Relaxed structures from a DFT study of these cases:
- an O vacancy with added H near the interface of Al2O3 on GaN(0001)
- an O vacancy near the interface of Al2O3 on GaN(0001)

They can include metastable forms and reference structures, such as a clean host or a free molecule. Learned potentials proposed many of the starting structures, and made any amorphous part.

A periodic cell (Al52Ga75H5N75O78, charge +3), relaxed in r2SCAN:
285
Lattice="11.4785 0 0 -0.4415 11.47 0 -0.3313 -0.3754 23.6772" pbc="T T T"
N 3.438 0.88 0.004
N 7.862 5.497 0.04
N 0.805 10.085 0.046
N 8.742 2.457 0.123
N 2.53 3.998 0.108
N 10.956 4.785 0.146
N 6.549 0.169 0.245
N 0.345 1.685 0.206
N 4.757 6.26 0.169
N 6.97 8.549 0.156
N 3.915 9.357 0.194
N 1.691 7.056 0.265
N 10.052 7.83 0.3
N 9.164 10.881 0.303
Ga 5.176 1.482 0.697
Ga 2.165 2.186 0.728
Ga 7.361 3.738 0.689
Ga 10.48 3.003 0.782
Ga 4.322 4.465 0.767
Ga 1.229 5.241 0.823
Ga 9.577 6.003 0.818
Ga 6.561 6.748 0.783
Ga 3.488 7.565 0.829
Ga 0.35 8.353 0.846
Ga 5.679 9.825 0.836
Ga 2.556 10.617 0.763
Ga 10.977 11.334 0.812
Ga 8.31 0.73 0.866
Ga 8.691 9.077 0.9
N 5.199 1.442 2.684
N 2.124 2.199 2.695
N 10.514 2.972 2.734
N 7.407 3.731 2.69
N 4.319 4.49 2.729
N 6.54 6.785 2.744
N 2.554 10.617 2.724
N 8.301 0.691 2.794
N 1.238 5.262 2.764
N 9.62 6.014 2.767
N 3.448 7.559 2.768
N 0.364 8.328 2.783
N 8.733 9.086 2.822
N 5.66 9.851 2.774
N 10.968 11.372 2.754
Ga 3.444 0.931 3.349
Ga 5.653 3.217 3.343
Ga 6.521 0.18 3.373
Ga 0.363 1.696 3.366
Ga 8.74 2.486 3.375
Ga 2.561 3.976 3.369
Ga 10.95 4.749 3.394
Ga 7.851 5.501 3.371
Ga 4.774 6.272 3.368
Ga 1.685 7.043 3.403
Ga 10.069 7.8 3.4
Ga 6.967 8.566 3.412
Ga 3.882 9.352 3.379
Ga 0.808 10.109 3.41
Ga 9.194 10.88 3.4
N 6.534 0.174 5.331
N 3.437 0.929 5.316
N 0.36 1.694 5.331
N 8.759 2.474 5.34
N 5.658 3.226 5.315
N 2.556 3.983 5.337
N 7.864 5.52 5.332
N 4.773 6.289 5.332
N 3.88 9.35 5.339
N 10.955 4.75 5.357
N 1.679 7.04 5.361
N 10.073 7.803 5.359
N 6.98 8.584 5.362
N 0.801 10.104 5.362
N 9.203 10.874 5.354
Ga 8.311 0.68 5.942
Ga 5.2 1.442 5.934
Ga 7.427 3.74 5.948
Ga 4.328 4.501 5.931
Ga -0.072 -0.084 5.987
Ga 2.118 2.197 5.964
Ga 10.528 2.967 5.982
Ga 1.236 5.257 5.984
Ga 9.626 6.021 5.976
Ga 6.544 6.795 5.955
Ga 3.446 7.563 5.957
Ga 0.355 8.32 5.983
Ga 8.757 9.089 5.975
Ga 5.647 9.859 5.958
Ga 2.562 10.621 5.976
N 8.323 0.672 7.902
N 5.192 1.442 7.895
N 2.115 2.198 7.939
N 7.441 3.748 7.915
N 4.328 4.516 7.899
N 6.555 6.818 7.917
N 3.44 7.567 7.929
N 0.355 8.312 7.95
N 8.774 9.091 7.942
N 5.643 9.865 7.925
N 2.556 10.618 7.947
N -0.054 -0.091 7.956
N 10.55 2.964 7.967
N 1.23 5.257 7.976
N 9.627 6.017 7.952
Ga 6.548 0.192 8.495
Ga 8.765 2.45 8.513
Ga 5.662 3.227 8.455
Ga 2.576 3.973 8.528
Ga 4.79 6.306 8.493
Ga 6.994 8.613 8.526
Ga 3.879 9.35 8.548
Ga 3.434 0.931 8.556
Ga 0.375 1.67 8.619
Ga 10.932 4.757 8.598
Ga 7.854 5.541 8.558
Ga 1.679 7.053 8.552
Ga 10.076 7.793 8.581
Ga 0.801 10.082 8.593
Ga 9.214 10.883 8.559
N 6.541 0.236 10.444
N 5.674 3.236 10.405
N 3.421 0.933 10.542
N 8.779 2.459 10.464
N 2.607 3.971 10.515
N 4.805 6.325 10.457
N 6.998 8.673 10.491
N 3.867 9.339 10.546
N 9.241 10.898 10.518
N 0.383 1.643 10.648
N 7.81 5.564 10.553
N 1.686 7.029 10.554
N 10.073 7.765 10.556
N 0.812 10.022 10.573
N 10.92 4.767 10.653
Ga 5.205 1.486 11.008
Ga 7.438 3.727 10.98
Ga 4.405 4.529 10.969
Ga 1.27 5.231 11.031
Ga 5.643 9.949 11.031
Ga 10.506 2.926 11.119
Ga 6.515 6.906 11.131
Ga 3.464 7.539 11.064
Ga 8.794 9.132 11.085
Ga 8.314 0.676 11.15
Ga 2.142 2.217 11.232
Ga 0.342 8.248 11.222
Ga 2.538 10.611 11.176
Ga 9.534 6.045 11.28
Ga -0.493 11.284 11.269
H 8.323 0.642 12.69
O 7.366 3.351 12.819
O 4.678 4.537 12.85
O 5.01 1.693 12.918
O 3.568 7.036 12.941
O 6.521 7.552 12.944
O 9.077 9.016 12.937
O 5.313 10.259 12.878
O 1.484 5.102 12.995
O 1.866 2.531 13.124
O 10.426 3.033 13.084
O 8.956 6.169 13.147
O -0.23 10.757 13.086
O 2.571 10.924 13.056
O 0.225 7.893 13.173
Al 5.73 3.221 13.568
H 3.432 7.721 13.633
Al 4.608 0.072 13.664
Al 8.19 7.722 13.703
Al 8.766 2.907 13.833
Al 0.488 3.647 13.807
Al 3.331 5.349 13.767
Al 5.655 8.848 13.859
Al 0.797 6.474 14.042
Al 10.603 9.264 14.034
Al 1.154 11.184 14.254
O 8.648 1.376 14.748
Al 2.668 2.503 14.738
O -0.35 5.222 14.734
Al 9.267 5.752 14.918
O 4.328 8.762 14.934
O 3.755 3.943 14.996
O 2.323 6.289 14.969
O 7.078 8.719 14.998
O 5.608 0.266 15.085
O 3.184 0.85 15.102
O 8.807 4.057 15.121
O 9.665 7.629 15.11
O 0.479 0.842 15.184
O 6.441 2.962 15.198
O 0.801 9.706 15.229
O 9.539 10.303 15.198
Al 10.182 0.563 15.33
O 1.187 3.236 15.449
Al 7.036 1.149 15.617
O 7.331 6.012 15.651
Al 8.158 9.732 16.071
Al 7.337 4.223 16.284
Al 6.811 7.493 16.41
Al 4.538 0.796 16.506
Al -0.252 4.971 16.583
Al 4.064 9.029 16.619
O 7.353 11.149 16.615
Al 0.543 1.969 16.72
Al 4.252 4.051 16.745
Al 2.225 6.52 16.711
O 10.285 1.409 16.852
O 9.621 5.77 16.865
O 0.516 6.481 16.928
O 2.502 8.232 16.936
Al 1.018 9.305 16.93
Al 9.851 7.555 17.059
O 6.139 1.425 17.214
O 3.779 2.392 17.164
O 8.173 8.334 17.172
O 5.348 7.911 17.326
O 5.849 4.531 17.365
O 10.822 8.996 17.433
O 3.974 10.661 17.357
O -0.133 3.519 17.542
O 3.143 5.25 17.483
O 8.441 3.791 17.728
Al 7.157 0.397 18.131
O 1.514 1.39 18.101
Al 9.546 2.47 18.054
O 1.593 9.934 18.531
Al 9.033 5.333 18.684
O 8.48 1.227 18.82
Al 3.29 2.324 18.915
O 9.755 7.185 18.92
Al 5.07 7.643 19.113
Al 10.288 9.356 19.133
Al 5.869 4.621 19.232
O 5.885 10.775 19.223
Al 1.544 0.026 19.271
O 2.102 3.66 19.326
O 8.677 10.145 19.34
Al 4.063 10.629 19.339
O -0.622 11.057 19.345
Al 0.283 3.482 19.448
O 10.677 4.952 19.439
Al 2.913 5.296 19.435
O 4.632 5.989 19.444
O 1.671 6.638 19.424
O 3.75 8.789 19.377
O 3.423 0.619 19.526
O 10.567 2.19 19.525
O 4.769 3.256 19.629
Al 1.941 8.451 19.65
Al 9.855 0.517 19.723
O 7.521 5.209 19.68
Al -0.194 6.654 19.815
O 6.526 8.097 19.902
Al 7.112 9.702 19.881
O 0.116 8.5 20.053
O 1.602 -0.255 21.16
O 6.726 2.079 21.331
O 0.534 3.644 21.329
O 3.035 5.118 21.318
O 3.958 10.611 21.299
O 9.316 0.625 21.441
O 5.801 4.751 21.501
O 10.781 6.317 21.549
O 2.043 8.65 21.46
O 3.405 2.274 21.565
Al 5.232 2.917 21.581
O 8.958 3.857 21.583
O 7.245 9.755 21.641
Al 3.181 0.455 21.736
Al 7.602 5.126 21.669
O 8.029 6.917 21.713
O 4.838 7.638 21.713
O 10.033 9.265 21.728
Al 0.487 9.602 21.787
Al 8.335 2.131 21.916
Al 2.231 3.625 21.911
Al 6.643 8.065 21.904
Al 10.598 4.524 21.955
Al 4.48 5.886 21.989
Al 3.666 8.999 22.024
Al 9.635 7.526 22.156
Al 8.768 10.473 22.169
H 6.257 -0.229 22.901
H -0.005 1.287 22.862
H 1.354 6.703 22.921
N 5.267 2.862 23.658

A periodic cell (Al52Ga75H5N75O78, net moment 1 μB), relaxed in r2SCAN:
285
Lattice="11.4785 0 0 -0.4415 11.47 0 -0.3313 -0.3754 23.6772" pbc="T T T"
N 7.859 5.5 0.027
N 0.795 10.093 0.03
N 8.737 2.46 0.106
N 2.523 4.008 0.084
N 10.954 4.789 0.128
N 6.961 8.559 0.147
N 6.538 0.176 0.23
N 0.335 1.692 0.19
N 4.751 6.267 0.158
N 1.684 7.064 0.248
N 3.905 9.368 0.19
N 10.046 7.837 0.283
N 9.156 10.894 0.282
Ga 5.159 1.489 0.679
Ga 2.157 2.195 0.711
Ga 7.352 3.741 0.678
Ga 10.471 3.009 0.774
Ga 4.313 4.47 0.753
Ga 1.224 5.247 0.811
Ga 9.573 6.009 0.805
Ga 6.555 6.754 0.774
Ga 3.481 7.573 0.82
Ga 0.342 8.361 0.833
Ga 5.669 9.832 0.834
Ga 2.544 10.63 0.752
Ga 10.967 11.341 0.803
Ga 8.297 0.735 0.855
Ga 8.684 9.087 0.887
N 5.181 1.446 2.666
N 2.108 2.204 2.677
N 10.495 2.974 2.722
N 7.39 3.732 2.674
N 4.304 4.492 2.712
N 1.223 5.266 2.748
N 6.526 6.79 2.732
N 2.537 10.624 2.712
N 10.949 11.376 2.742
N 8.281 0.695 2.779
N 9.605 6.018 2.751
N 3.434 7.564 2.755
N 0.349 8.333 2.766
N 8.717 9.093 2.808
N 5.644 9.858 2.766
Ga 3.429 0.938 3.35
Ga 5.635 3.217 3.341
Ga 6.502 0.188 3.376
Ga 0.348 1.7 3.363
Ga 8.719 2.487 3.377
Ga 2.546 3.978 3.366
Ga 10.935 4.751 3.389
Ga 7.834 5.5 3.368
Ga 4.758 6.274 3.364
Ga 1.668 7.047 3.397
Ga 10.053 7.805 3.394
Ga 6.95 8.57 3.413
Ga 3.865 9.358 3.379
Ga 0.791 10.114 3.407
Ga 9.172 10.886 3.403
N 6.508 0.179 5.327
N 3.419 0.932 5.312
N 0.339 1.691 5.322
N 8.727 2.467 5.336
N 5.635 3.221 5.305
N 2.535 3.982 5.327
N 10.933 4.748 5.343
N 7.838 5.514 5.322
N 4.751 6.287 5.319
N 1.655 7.041 5.344
N 10.052 7.805 5.344
N 3.86 9.354 5.332
N 6.955 8.587 5.358
N 0.777 10.103 5.351
N 9.171 10.879 5.351
Ga 4.309 4.498 5.938
Ga 11.379 -0.088 5.991
Ga 8.275 0.678 5.974
Ga 5.179 1.445 5.96
Ga 2.097 2.198 5.976
Ga 10.498 2.962 5.979
Ga 7.395 3.735 5.964
Ga 1.215 5.258 5.987
Ga 9.602 6.021 5.97
Ga 6.519 6.794 5.96
Ga 3.422 7.564 5.955
Ga 0.335 8.317 5.99
Ga 8.735 9.089 5.98
Ga 5.624 9.87 5.975
Ga 2.537 10.625 5.982
N -0.093 -0.103 7.948
N 8.269 0.662 7.935
N 5.164 1.447 7.917
N 2.088 2.194 7.944
N 10.503 2.95 7.943
N 7.397 3.734 7.924
N 4.308 4.511 7.893
N 9.594 6.015 7.926
N 6.524 6.813 7.911
N 3.41 7.57 7.907
N 0.333 8.306 7.947
N 8.749 9.086 7.934
N 5.615 9.883 7.934
N 2.522 10.622 7.939
N 1.204 5.257 7.963
Ga 8.727 2.444 8.543
Ga 5.62 3.225 8.524
Ga 2.557 3.978 8.537
Ga 4.75 6.308 8.499
Ga 6.964 8.616 8.525
Ga 6.491 0.202 8.591
Ga 3.413 0.924 8.586
Ga 0.331 1.662 8.612
Ga 10.896 4.744 8.581
Ga 7.829 5.527 8.56
Ga 1.663 7.051 8.579
Ga 10.052 7.783 8.586
Ga 3.847 9.35 8.554
Ga 0.773 10.078 8.608
Ga 9.177 10.874 8.58
N 4.756 6.339 10.436
N 8.732 2.441 10.489
N 5.614 3.241 10.477
N 2.594 3.974 10.506
N 7.796 5.53 10.536
N 10.051 7.747 10.548
N 6.972 8.663 10.466
N 3.833 9.351 10.507
N 9.194 10.88 10.532
N 6.448 0.255 10.573
N 3.386 0.916 10.562
N 0.321 1.621 10.608
N 10.867 4.739 10.571
N 1.68 7.021 10.573
N 0.782 10.011 10.578
Ga 7.395 3.711 11.034
Ga 1.214 5.208 11.012
Ga 10.473 2.92 11.133
Ga 4.361 4.57 11.06
Ga 6.495 6.869 11.073
Ga 3.455 7.571 11.143
Ga 8.759 9.105 11.092
Ga 5.608 9.907 11.081
Ga 8.269 0.662 11.194
Ga 5.089 1.536 11.221
Ga 2.087 2.207 11.151
Ga 0.319 8.23 11.249
Ga 2.515 10.596 11.198
Ga 9.524 6.013 11.274
Ga -0.53 11.264 11.286
H 8.327 0.611 12.73
H 3.704 7.492 12.776
O 7.35 3.322 12.874
O 4.885 4.856 12.877
O 1.16 5.006 12.859
O 6.539 7.396 12.851
O 9.051 8.955 12.931
O 5.271 9.917 12.905
O 1.833 2.407 12.991
O 4.603 2.132 13.076
O 10.437 2.985 13.09
O 9.004 6.119 13.146
O -0.27 10.694 13.088
O 2.542 10.802 13.092
O 0.215 7.84 13.174
Al 5.71 3.392 13.707
Al 8.133 7.655 13.661
Al 0.577 3.539 13.781
Al 8.792 2.889 13.868
Al 0.835 6.363 13.936
Al 5.389 8.391 13.909
Al 4.116 10.836 13.989
Al 10.558 9.189 14.063
Al 4.058 5.671 14.222
Al 3.025 2.385 14.33
Al 1.112 11.135 14.267
O 8.669 1.344 14.768
O -0.287 5.225 14.834
O 2.441 6.272 14.763
Al 9.335 5.731 14.92
O 6.973 8.616 14.886
O 5.582 0.43 14.961
O 4.104 3.955 14.996
O 5.069 6.865 15.004
O 4.226 9.36 15.002
O 0.448 0.799 15.143
O 9.633 7.627 15.109
O 3.136 0.752 15.162
O 6.578 2.99 15.247
O 8.944 4.012 15.17
O 0.717 9.641 15.228
O 9.454 10.251 15.217
O 1.495 3.124 15.302
Al 10.176 0.506 15.363
Al 7.04 1.163 15.576
O 7.498 5.93 15.646
Al 7.992 9.634 15.964
Al 6.517 7.309 16.167
Al 7.452 4.215 16.302
Al 4.532 0.843 16.472
Al 2.375 6.533 16.535
Al 0.703 2.001 16.583
Al -0.175 5.083 16.637
O 7.269 11.084 16.558
Al 4.054 9.154 16.71
O 10.384 1.453 16.821
Al 4.352 4.027 16.778
O 9.702 5.82 16.939
O 0.7 6.535 16.9
O 2.557 8.242 16.873
Al 0.959 9.145 16.893
Al 9.632 7.607 17.043
O 7.968 8.256 17.096
O 6.165 1.428 17.185
O 3.847 2.401 17.209
O 5.311 8.023 17.348
O 5.934 4.563 17.403
O 3.221 5.272 17.424
O 10.75 8.937 17.43
O 3.991 10.77 17.448
O 0.041 3.562 17.462
O 8.515 3.809 17.763
Al 9.591 2.457 17.997
Al 7.166 0.368 18.074
O 1.567 1.407 18.084
O 1.552 9.885 18.47
O 8.518 1.197 18.731
Al 9.06 5.356 18.693
Al 3.285 2.321 18.906
O 9.702 7.222 18.979
Al 5.07 7.682 19.083
Al 10.277 9.338 19.12
Al 1.545 0.005 19.206
O 5.916 10.808 19.248
O 2.141 3.69 19.312
Al 5.893 4.648 19.25
O 8.683 10.139 19.341
O -0.621 11.052 19.3
Al 0.325 3.493 19.368
O 10.729 4.976 19.39
Al 2.925 5.333 19.393
O 4.643 6.021 19.439
O 3.748 8.835 19.389
Al 4.102 10.676 19.369
O 10.588 2.214 19.477
O 1.678 6.659 19.453
O 3.409 0.624 19.583
O 4.79 3.271 19.643
Al 1.943 8.466 19.64
Al 9.871 0.527 19.68
O 7.55 5.212 19.706
Al -0.194 6.677 19.803
O 6.506 8.106 19.929
Al 7.121 9.698 19.869
O 0.115 8.514 20.062
O 1.587 -0.264 21.129
O 6.733 2.099 21.319
O 0.543 3.648 21.292
O 3.041 5.136 21.301
O 3.978 10.631 21.317
O 9.323 0.642 21.403
O 5.805 4.774 21.493
O 10.772 6.315 21.534
O 2.044 8.669 21.456
O 3.402 2.293 21.558
Al 5.231 2.933 21.555
O 8.973 3.86 21.572
O 7.247 9.768 21.634
Al 3.166 0.47 21.691
Al 7.611 5.137 21.658
O 8.021 6.93 21.718
O 4.826 7.654 21.725
O 10.028 9.273 21.723
Al 0.48 9.607 21.769
Al 8.342 2.142 21.901
Al 2.234 3.646 21.883
Al 10.613 4.52 21.934
Al 6.633 8.079 21.895
Al 4.478 5.902 21.977
Al 3.664 9.015 22.021
Al 9.63 7.532 22.137
Al 8.769 10.49 22.145
H -0.016 1.294 22.845
H 6.243 -0.229 22.887
H 1.35 6.711 22.905
N 5.26 2.869 23.638
N 3.092 0.513 23.652

A periodic cell (Al52Ga75H5N75O78, charge +3), relaxed in r2SCAN:
285
Lattice="11.4785 0 0 -0.4415 11.47 0 -0.3313 -0.3754 23.6772" pbc="T T T"
N 3.441 0.875 0
N 7.864 5.496 0.043
N 0.81 10.08 0.039
N 8.744 2.455 0.121
N 2.531 3.997 0.11
N 10.956 4.786 0.145
N 6.55 0.168 0.246
N 0.347 1.683 0.204
N 4.76 6.265 0.165
N 6.968 8.548 0.155
N 3.918 9.353 0.206
N 1.691 7.054 0.264
N 10.054 7.829 0.296
N 9.17 10.88 0.304
Ga 5.176 1.482 0.698
Ga 2.167 2.185 0.726
Ga 7.363 3.736 0.69
Ga 10.48 3.003 0.78
Ga 4.323 4.466 0.765
Ga 1.228 5.239 0.823
Ga 9.577 6.003 0.819
Ga 6.563 6.746 0.786
Ga 3.487 7.559 0.833
Ga 0.351 8.351 0.845
Ga 5.683 9.826 0.844
Ga 2.555 10.617 0.765
Ga 10.982 11.333 0.811
Ga 8.312 0.729 0.865
Ga 8.694 9.076 0.898
N 5.195 1.442 2.684
N 2.12 2.198 2.691
N 10.508 2.971 2.731
N 7.402 3.73 2.69
N 4.316 4.49 2.727
N 6.535 6.785 2.744
N 2.549 10.616 2.723
N 8.296 0.691 2.793
N 1.232 5.261 2.763
N 9.614 6.014 2.767
N 3.443 7.557 2.769
N 0.358 8.328 2.781
N 8.727 9.085 2.819
N 5.655 9.851 2.777
N 10.964 11.372 2.752
Ga 3.439 0.931 3.35
Ga 5.648 3.217 3.345
Ga 6.516 0.181 3.376
Ga 0.358 1.697 3.364
Ga 8.735 2.485 3.376
Ga 2.557 3.974 3.367
Ga 10.944 4.747 3.392
Ga 7.845 5.499 3.373
Ga 4.769 6.271 3.37
Ga 1.678 7.042 3.402
Ga 10.062 7.8 3.399
Ga 6.961 8.564 3.415
Ga 3.876 9.351 3.379
Ga 0.803 10.109 3.41
Ga 9.188 10.88 3.399
N 6.522 0.173 5.334
N 3.427 0.93 5.315
N 0.349 1.695 5.327
N 8.748 2.472 5.34
N 5.648 3.226 5.316
N 2.547 3.981 5.334
N 7.851 5.519 5.333
N 4.763 6.289 5.331
N 3.869 9.35 5.337
N 10.942 4.749 5.352
N 1.666 7.04 5.358
N 10.059 7.804 5.357
N 6.966 8.583 5.363
N 0.789 10.106 5.36
N 9.189 10.875 5.352
Ga 8.297 0.68 5.946
Ga 5.189 1.443 5.938
Ga 4.318 4.502 5.933
Ga 11.392 -0.081 5.982
Ga 2.107 2.197 5.965
Ga 10.517 2.966 5.982
Ga 7.417 3.739 5.952
Ga 1.224 5.253 5.977
Ga 9.614 6.019 5.974
Ga 6.531 6.794 5.959
Ga 3.434 7.563 5.953
Ga 0.341 8.321 5.977
Ga 8.741 9.09 5.973
Ga 5.634 9.859 5.962
Ga 2.552 10.623 5.973
N -0.079 -0.084 7.95
N 8.302 0.672 7.906
N 5.177 1.444 7.899
N 2.1 2.198 7.938
N 7.429 3.745 7.919
N 4.316 4.518 7.901
N 9.61 6.014 7.947
N 6.535 6.817 7.922
N 3.419 7.567 7.921
N 0.332 8.318 7.941
N 8.745 9.092 7.939
N 5.621 9.864 7.929
N 2.542 10.623 7.94
N 10.533 2.963 7.964
N 1.213 5.25 7.962
Ga 6.527 0.19 8.503
Ga 8.754 2.447 8.523
Ga 5.648 3.229 8.459
Ga 2.562 3.974 8.526
Ga 4.768 6.311 8.499
Ga 1.655 7.047 8.533
Ga 6.969 8.612 8.533
Ga 3.418 0.934 8.561
Ga 0.358 1.674 8.621
Ga 10.918 4.754 8.596
Ga 7.838 5.54 8.56
Ga 10.049 7.795 8.564
Ga 3.854 9.346 8.55
Ga 0.784 10.095 8.571
Ga 9.192 10.881 8.559
N 5.661 3.239 10.409
N 6.512 0.228 10.457
N 3.403 0.939 10.548
N 8.771 2.45 10.474
N 2.598 3.973 10.511
N 4.775 6.336 10.466
N 1.637 7.024 10.516
N 10.031 7.771 10.534
N 6.958 8.67 10.507
N 3.828 9.331 10.544
N 0.791 10.051 10.544
N 9.21 10.888 10.519
N 0.365 1.646 10.647
N 10.906 4.762 10.642
N 7.793 5.563 10.554
Ga 5.186 1.493 11.015
Ga 7.43 3.722 10.984
Ga 4.393 4.535 10.97
Ga 1.253 5.222 11.034
Ga 5.594 9.946 11.036
Ga 10.498 2.929 11.148
Ga 6.489 6.897 11.128
Ga 3.411 7.527 11.089
Ga 0.304 8.279 11.131
Ga 8.754 9.125 11.091
Ga 8.29 0.67 11.16
Ga 2.122 2.227 11.242
Ga 2.516 10.617 11.171
Ga -0.082 -0.179 11.253
Ga 9.53 6.042 11.268
H 8.283 0.595 12.699
O 7.377 3.325 12.814
O 4.754 4.587 12.848
O 4.995 1.716 12.925
O 3.216 7.065 12.926
O 9.006 8.959 12.942
O 5.22 10.231 12.9
O 1.512 5.142 13.002
O 6.462 7.518 12.974
O 1.873 2.576 13.112
O 10.447 3.057 13.094
O 8.967 6.143 13.125
O 0.273 7.992 13.077
O -0.297 10.737 13.071
O 2.534 10.93 13.064
Al 5.752 3.228 13.58
Al 1.507 6.89 13.615
Al 4.561 0.129 13.708
Al 8.15 7.644 13.738
Al 8.789 2.923 13.836
Al 3.418 5.328 13.785
Al 0.492 3.765 13.881
Al 5.66 8.854 13.851
Al 10.542 9.206 13.998
Al 1.09 11.121 14.208
O 8.684 1.384 14.744
Al 2.696 2.492 14.694
H 3.565 8.261 14.665
O -0.344 5.088 14.835
Al 9.438 5.719 14.846
O 3.809 3.921 14.983
O 2.451 6.293 15.029
O 7.015 8.736 15.03
O 5.663 0.222 15.083
O 3.296 0.877 15.08
O 8.75 4.103 15.089
O 9.653 7.622 15.081
O 4.313 8.748 15.051
O 0.522 0.786 15.196
O 6.448 2.946 15.203
O 0.84 9.642 15.197
O 9.54 10.288 15.179
Al 10.211 0.551 15.322
O 1.263 3.179 15.471
Al 7.071 1.152 15.609
O 7.234 6.031 15.648
Al 8.16 9.733 16.063
Al 7.341 4.257 16.266
Al 6.814 7.492 16.447
Al 4.588 0.822 16.503
Al -0.257 4.98 16.616
O 7.39 11.158 16.622
Al 0.588 1.966 16.715
Al 4.263 4.038 16.75
Al 2.195 6.479 16.749
O 10.326 1.405 16.84
O 9.598 5.783 16.868
O 2.489 8.211 16.927
Al 4.048 9.029 16.879
Al 1 9.29 16.916
O 0.505 6.469 17.05
Al 9.856 7.55 17.052
O 6.177 1.43 17.209
O 3.81 2.384 17.188
O 8.185 8.341 17.166
O 5.856 4.513 17.378
O 5.368 7.912 17.381
O 10.81 9.006 17.415
O 3.998 10.71 17.394
O 3.152 5.228 17.508
O -0.113 3.51 17.553
O 8.459 3.786 17.716
Al 9.584 2.475 18.039
Al 7.193 0.408 18.131
O 1.549 1.384 18.108
O 1.599 9.929 18.505
Al 9.033 5.328 18.673
O 8.513 1.238 18.817
Al 3.288 2.317 18.92
O 9.763 7.211 18.928
Al 10.285 9.338 19.129
Al 5.882 4.6 19.229
Al 5.097 7.627 19.182
O 5.913 10.798 19.237
Al 1.551 0.015 19.267
O 2.109 3.652 19.346
O 3.774 8.813 19.28
O 8.687 10.152 19.342
O -0.611 11.043 19.339
O 10.677 4.956 19.434
Al 2.929 5.282 19.448
O 1.707 6.642 19.445
Al 4.103 10.668 19.383
O 10.593 2.184 19.527
Al 0.291 3.487 19.451
O 4.648 5.975 19.464
O 3.431 0.62 19.566
O 4.773 3.249 19.647
Al 1.952 8.456 19.637
Al 9.878 0.519 19.722
O 7.526 5.208 19.678
Al -0.179 6.654 19.797
O 6.56 8.108 19.92
Al 7.131 9.719 19.897
O 0.136 8.502 20.046
O 1.61 -0.265 21.156
O 6.729 2.072 21.333
O 0.536 3.651 21.333
O 3.044 5.112 21.328
O 3.979 10.599 21.303
O 9.329 0.627 21.44
O 2.071 8.66 21.441
O 5.811 4.748 21.512
O 10.794 6.321 21.541
O 3.408 2.274 21.58
Al 5.236 2.915 21.585
O 8.962 3.857 21.583
Al 3.184 0.458 21.729
Al 7.608 5.124 21.672
O 8.037 6.915 21.718
O 4.839 7.644 21.678
O 10.043 9.262 21.721
O 7.256 9.764 21.655
Al 0.496 9.596 21.777
Al 8.341 2.129 21.914
Al 2.233 3.624 21.913
Al 6.659 8.07 21.911
Al 10.601 4.529 21.954
Al 4.489 5.882 21.988
Al 3.675 8.999 22.05
Al 9.646 7.523 22.151
Al 8.785 10.477 22.171
H 6.26 -0.231 22.903
H -0.005 1.287 22.859
H 1.354 6.697 22.92
N 5.269 2.861 23.66
